Relaxed structures from a DFT study of the etch step (*Ge)(*GeH)2GeF + HF(g) → (*Ge)(*GeH)GeF2 + *GeH2 (HF breaking the Ge-Ge chain bond) on Ge(110), with one H on each top Ge atom

They can include metastable forms, forms that only their symmetry keeps from distorting, and reference structures, such as a clean host or a free molecule. Many lattices were held, and may come from another functional. Learned potentials proposed many of the starting structures, and made any amorphous part.

A slab (2 F, 60 Ge and 24 H atoms), relaxed in r2SCAN+rVV10 with the first 24 atoms held:
86
Lattice="11.9997 0 0 0 11.3135 0 0 0 27.5" pbc="T T F"
H 2 0.518 6
H 6 0.518 6
H 10 0.518 6
H 0 3.724 6
H 4 3.724 6
H 8 3.724 6
H 2 6.175 6
H 6 6.175 6
H 10 6.175 6
H 0 9.381 6
H 4 9.381 6
H 8 9.381 6
Ge 2 1.414 7.253
Ge 6 1.414 7.253
Ge 10 1.414 7.253
Ge 0 2.828 7.253
Ge 4 2.828 7.253
Ge 8 2.828 7.253
Ge 2 7.071 7.253
Ge 6 7.071 7.253
Ge 10 7.071 7.253
Ge 0 8.485 7.253
Ge 4 8.485 7.253
Ge 8 8.485 7.253
Ge 2.002 0.001 9.238
Ge 10 0.001 9.237
Ge 4 4.245 9.236
Ge 7.998 4.245 9.236
Ge 11.998 4.245 9.235
Ge 1.999 5.657 9.238
Ge 5.999 5.658 9.239
Ge 9.998 5.657 9.238
Ge 0.001 9.903 9.235
Ge 4 9.9 9.237
Ge 8.003 9.898 9.239
Ge 6.002 11.309 9.232
Ge 1.999 1.414 11.233
Ge 6.003 1.414 11.224
Ge 10 1.413 11.233
Ge -0.001 2.832 11.232
Ge 4.001 2.831 11.233
Ge 8.001 2.833 11.233
Ge 1.998 7.068 11.234
Ge 5.999 7.064 11.24
Ge 10.001 7.065 11.236
Ge 4 8.484 11.232
Ge 8 8.482 11.235
Ge 11.998 8.486 11.228
Ge -0.001 4.238 13.236
Ge 8.002 4.242 13.235
Ge 4 4.257 13.226
Ge 1.992 5.664 13.24
Ge 10.003 5.66 13.24
Ge 3.998 9.887 13.237
Ge 8.004 9.887 13.237
Ge 11.997 9.888 13.232
Ge 1.998 11.302 13.221
Ge 6.001 11.297 13.21
Ge 10 11.308 13.226
Ge 6.006 5.667 13.252
Ge 6.014 1.475 15.144
Ge 1.976 1.397 15.208
Ge 10.002 1.409 15.211
Ge 3.961 2.795 15.187
Ge 8.037 2.831 15.231
Ge 11.994 2.804 15.212
Ge 2.007 7.091 15.219
Ge 6.003 7.088 15.237
Ge 9.997 7.086 15.22
Ge 0 8.467 15.215
Ge 4.007 8.478 15.228
Ge 8 8.477 15.228
F 5.983 0.392 16.548
H 1.996 0.503 16.47
H 10.003 0.509 16.468
H 0.005 3.697 16.476
H 3.922 3.701 16.453
H 8.034 3.723 16.481
H 1.997 6.178 16.47
H 6.006 6.176 16.486
H 10.003 6.173 16.47
H 0.002 9.382 16.465
H 3.996 9.394 16.472
H 8.011 9.396 16.47
H 5.184 3.612 17.596
F 5.928 3.732 18.143

A slab (2 F, 60 Ge and 24 H atoms), relaxed in r2SCAN+rVV10 with the first 24 atoms held:
86
Lattice="11.9997 0 0 0 11.3135 0 0 0 27.5" pbc="T T F"
H 2 0.518 6
H 6 0.518 6
H 10 0.518 6
H 0 3.724 6
H 4 3.724 6
H 8 3.724 6
H 2 6.175 6
H 6 6.175 6
H 10 6.175 6
H 0 9.381 6
H 4 9.381 6
H 8 9.381 6
Ge 2 1.414 7.253
Ge 6 1.414 7.253
Ge 10 1.414 7.253
Ge 0 2.828 7.253
Ge 4 2.828 7.253
Ge 8 2.828 7.253
Ge 2 7.071 7.253
Ge 6 7.071 7.253
Ge 10 7.071 7.253
Ge 0 8.485 7.253
Ge 4 8.485 7.253
Ge 8 8.485 7.253
Ge 2 0.001 9.238
Ge 10 -0.001 9.238
Ge 3.996 4.243 9.24
Ge 7.996 4.245 9.235
Ge 11.997 4.244 9.236
Ge 1.997 5.658 9.239
Ge 5.996 5.657 9.239
Ge 9.998 5.656 9.237
Ge 0.002 9.9 9.238
Ge 3.998 9.898 9.237
Ge 8.001 9.898 9.239
Ge 6 11.308 9.229
Ge 2 1.412 11.235
Ge 5.999 1.413 11.218
Ge 10.002 1.412 11.233
Ge 0.001 2.831 11.232
Ge 3.999 2.832 11.241
Ge 8.001 2.829 11.23
Ge 2.001 7.065 11.238
Ge 5.996 7.064 11.24
Ge 10.001 7.068 11.231
Ge 0.001 8.486 11.235
Ge 3.998 8.486 11.236
Ge 7.999 8.482 11.235
Ge 1.994 0.006 13.235
Ge 10 0 13.232
Ge 0.001 4.24 13.233
Ge 8.002 4.253 13.222
Ge 2.001 5.657 13.243
Ge 5.994 5.66 13.249
Ge 10.007 5.664 13.232
Ge -0.001 9.893 13.238
Ge 3.985 9.889 13.243
Ge 8.008 9.888 13.24
Ge 5.997 11.285 13.197
Ge 3.999 4.229 13.255
Ge 6.008 1.495 15.096
Ge 1.971 1.401 15.236
Ge 10.006 1.42 15.217
Ge 8.032 2.835 15.21
Ge 11.996 2.82 15.216
Ge 2.001 7.085 15.224
Ge 5.998 7.091 15.228
Ge 9.998 7.084 15.217
Ge -0.001 8.471 15.221
Ge 3.997 8.478 15.234
Ge 8 8.475 15.23
Ge 3.955 2.803 15.255
F 6.088 0.371 16.528
H 1.937 0.484 16.474
H 9.994 0.522 16.477
H 4.009 3.702 16.502
H 7.984 3.724 16.468
H 11.992 3.724 16.472
H 1.997 6.172 16.475
H 5.999 6.179 16.479
H 10.004 6.167 16.465
H 3.988 9.395 16.48
H 8.009 9.388 16.478
H 11.997 9.379 16.474
H 4.87 0.525 17.556
F 4.076 0.736 18.02

A slab (2 F, 60 Ge and 24 H atoms), relaxed in r2SCAN+rVV10 with the first 24 atoms held:
86
Lattice="11.9997 0 0 0 11.3135 0 0 0 27.5" pbc="T T F"
H 2 0.518 6
H 6 0.518 6
H 10 0.518 6
H 0 3.724 6
H 4 3.724 6
H 8 3.724 6
H 2 6.175 6
H 6 6.175 6
H 10 6.175 6
H 0 9.381 6
H 4 9.381 6
H 8 9.381 6
Ge 2 1.414 7.253
Ge 6 1.414 7.253
Ge 10 1.414 7.253
Ge 0 2.828 7.253
Ge 4 2.828 7.253
Ge 8 2.828 7.253
Ge 2 7.071 7.253
Ge 6 7.071 7.253
Ge 10 7.071 7.253
Ge 0 8.485 7.253
Ge 4 8.485 7.253
Ge 8 8.485 7.253
Ge 1.999 0.001 9.239
Ge 10 0 9.238
Ge 3.996 4.245 9.236
Ge 7.996 4.243 9.236
Ge 11.996 4.244 9.236
Ge 1.995 5.658 9.238
Ge 5.997 5.657 9.239
Ge 9.997 5.657 9.238
Ge 0 9.901 9.237
Ge 3.998 9.899 9.237
Ge 8.002 9.9 9.237
Ge 6 11.308 9.229
Ge 2 1.411 11.237
Ge 5.998 1.414 11.218
Ge 10.001 1.411 11.236
Ge 0 2.83 11.233
Ge 3.998 2.832 11.234
Ge 8 2.828 11.232
Ge 1.997 7.069 11.235
Ge 5.999 7.066 11.239
Ge 10 7.068 11.233
Ge 3.997 8.484 11.235
Ge 8.001 8.484 11.234
Ge 11.998 8.489 11.235
Ge 10 0.002 13.238
Ge 0.001 4.24 13.235
Ge 3.998 4.245 13.235
Ge 8.001 4.243 13.229
Ge 1.996 5.664 13.238
Ge 6 5.663 13.245
Ge 10.002 5.66 13.234
Ge 3.987 9.883 13.243
Ge 8.008 9.888 13.24
Ge 11.996 9.892 13.242
Ge 1.997 11.311 13.237
Ge 5.997 11.283 13.196
Ge 6 1.495 15.092
Ge 1.991 1.418 15.222
Ge 10.007 1.423 15.224
Ge 0.001 2.819 15.22
Ge 3.969 2.829 15.228
Ge 8.029 2.832 15.225
Ge 1.998 7.083 15.224
Ge 5.998 7.087 15.228
Ge 9.991 7.08 15.22
Ge 3.997 8.472 15.234
Ge 7.996 8.476 15.228
Ge 11.993 8.464 15.223
F 6.004 0.38 16.53
H 1.994 0.516 16.48
H 10.002 0.52 16.481
H 0.003 3.723 16.477
H 4.015 3.718 16.48
H 7.981 3.724 16.477
H 1.996 6.166 16.473
H 6.002 6.172 16.477
H 9.996 6.164 16.469
H 3.993 9.389 16.479
H 8.005 9.39 16.476
H 11.993 9.374 16.476
H 6.007 1.379 17.828
F 6.005 2.167 18.342

A slab (2 F, 60 Ge and 24 H atoms), relaxed in r2SCAN+rVV10 with the first 24 atoms held:
86
Lattice="11.9997 0 0 0 11.3135 0 0 0 27.5" pbc="T T F"
H 2 0.518 6
H 6 0.518 6
H 10 0.518 6
H 0 3.724 6
H 4 3.724 6
H 8 3.724 6
H 2 6.175 6
H 6 6.175 6
H 10 6.175 6
H 0 9.381 6
H 4 9.381 6
H 8 9.381 6
Ge 2 1.414 7.253
Ge 6 1.414 7.253
Ge 10 1.414 7.253
Ge 0 2.828 7.253
Ge 4 2.828 7.253
Ge 8 2.828 7.253
Ge 2 7.071 7.253
Ge 6 7.071 7.253
Ge 10 7.071 7.253
Ge 0 8.485 7.253
Ge 4 8.485 7.253
Ge 8 8.485 7.253
Ge 2 0.001 9.239
Ge 10 0.001 9.237
Ge 3.999 4.246 9.235
Ge 7.998 4.245 9.237
Ge 11.998 4.245 9.236
Ge 1.998 5.658 9.238
Ge 5.999 5.658 9.239
Ge 9.999 5.658 9.239
Ge 0 9.901 9.237
Ge 3.998 9.898 9.238
Ge 8.003 9.899 9.237
Ge 6 11.308 9.231
Ge 1.999 1.415 11.235
Ge 6.002 1.416 11.218
Ge 10.001 1.414 11.231
Ge 0 2.834 11.234
Ge 4 2.832 11.231
Ge 8.003 2.833 11.236
Ge 1.999 7.068 11.234
Ge 6.004 7.065 11.241
Ge 10 7.065 11.238
Ge 0 8.486 11.234
Ge 4.001 8.482 11.234
Ge 8.003 8.485 11.233
Ge 1.999 0.001 13.232
Ge 10.006 0.008 13.229
Ge 0 4.239 13.239
Ge 8.003 4.231 13.25
Ge 4.001 4.252 13.226
Ge 1.995 5.663 13.237
Ge 6.008 5.66 13.249
Ge 10.001 5.659 13.243
Ge -0.001 9.894 13.236
Ge 3.99 9.888 13.238
Ge 8.014 9.894 13.235
Ge 6 11.287 13.196
Ge 5.995 1.493 15.099
Ge 1.992 1.419 15.218
Ge 10.022 1.401 15.23
Ge 0.001 2.815 15.22
Ge 3.968 2.83 15.213
Ge 1.999 7.085 15.219
Ge 6.003 7.096 15.225
Ge 9.996 7.089 15.221
Ge 3.997 8.474 15.226
Ge 8.001 8.485 15.225
Ge 11.998 8.472 15.22
Ge 8.042 2.81 15.25
F 5.945 0.369 16.533
H 2.003 0.517 16.475
H 10.049 0.481 16.467
H 0.002 3.715 16.479
H 4.012 3.722 16.468
H 7.993 3.707 16.498
H 1.997 6.171 16.47
H 6.007 6.188 16.479
H 9.997 6.18 16.475
H 0.001 9.381 16.473
H 3.99 9.389 16.472
H 8.012 9.407 16.466
H 7.129 0.63 17.577
F 7.898 0.906 18.049

A slab (2 F, 60 Ge and 24 H atoms), relaxed in r2SCAN+rVV10 with the first 24 atoms held:
86
Lattice="11.9997 0 0 0 11.3135 0 0 0 27.5" pbc="T T F"
H 2 0.518 6
H 6 0.518 6
H 10 0.518 6
H 0 3.724 6
H 4 3.724 6
H 8 3.724 6
H 2 6.175 6
H 6 6.175 6
H 10 6.175 6
H 0 9.381 6
H 4 9.381 6
H 8 9.381 6
Ge 2 1.414 7.253
Ge 6 1.414 7.253
Ge 10 1.414 7.253
Ge 0 2.828 7.253
Ge 4 2.828 7.253
Ge 8 2.828 7.253
Ge 2 7.071 7.253
Ge 6 7.071 7.253
Ge 10 7.071 7.253
Ge 0 8.485 7.253
Ge 4 8.485 7.253
Ge 8 8.485 7.253
Ge 2.003 0.001 9.237
Ge 10.002 0.001 9.239
Ge 0 4.244 9.236
Ge 3.999 4.246 9.237
Ge 8.001 4.246 9.235
Ge 1.999 5.659 9.239
Ge 5.999 5.657 9.239
Ge 10.001 5.657 9.237
Ge 0.003 9.902 9.236
Ge 4 9.898 9.239
Ge 8.003 9.899 9.238
Ge 6.002 11.308 9.229
Ge 2 1.413 11.233
Ge 6 1.418 11.214
Ge 10.002 1.413 11.234
Ge 0.002 2.833 11.233
Ge 3.999 2.832 11.235
Ge 8.003 2.831 11.23
Ge 2.002 7.064 11.24
Ge 5.998 7.064 11.24
Ge 10.005 7.069 11.231
Ge 0.004 8.487 11.231
Ge 4 8.485 11.237
Ge 8.001 8.482 11.232
Ge 1.996 0.004 13.232
Ge 10.001 0 13.231
Ge 0.001 4.239 13.237
Ge 4.001 4.231 13.248
Ge 8.004 4.253 13.222
Ge 2.001 5.657 13.245
Ge 5.996 5.66 13.248
Ge 10.008 5.664 13.232
Ge 0 9.893 13.234
Ge 3.989 9.891 13.242
Ge 8.01 9.887 13.236
Ge 6.001 11.288 13.193
Ge 6.013 1.495 15.095
Ge 1.984 1.403 15.229
Ge 10.011 1.418 15.218
Ge 0.004 2.813 15.217
Ge 3.964 2.809 15.247
Ge 8.04 2.834 15.209
Ge 2.002 7.087 15.223
Ge 5.998 7.092 15.226
Ge 9.996 7.083 15.217
Ge 3.998 8.48 15.232
Ge 8.001 8.475 15.225
Ge 11.998 8.467 15.214
F 6.08 0.363 16.523
H 1.962 0.489 16.471
H 9.994 0.518 16.476
H 0.001 3.713 16.476
H 4.009 3.71 16.492
H 7.998 3.726 16.464
H 1.998 6.177 16.476
H 6 6.18 16.478
H 10.003 6.167 16.465
H 3.99 9.397 16.478
H 8.011 9.389 16.471
H 11.994 9.377 16.465
H 4.908 0.605 17.575
F 4.145 0.869 18.065
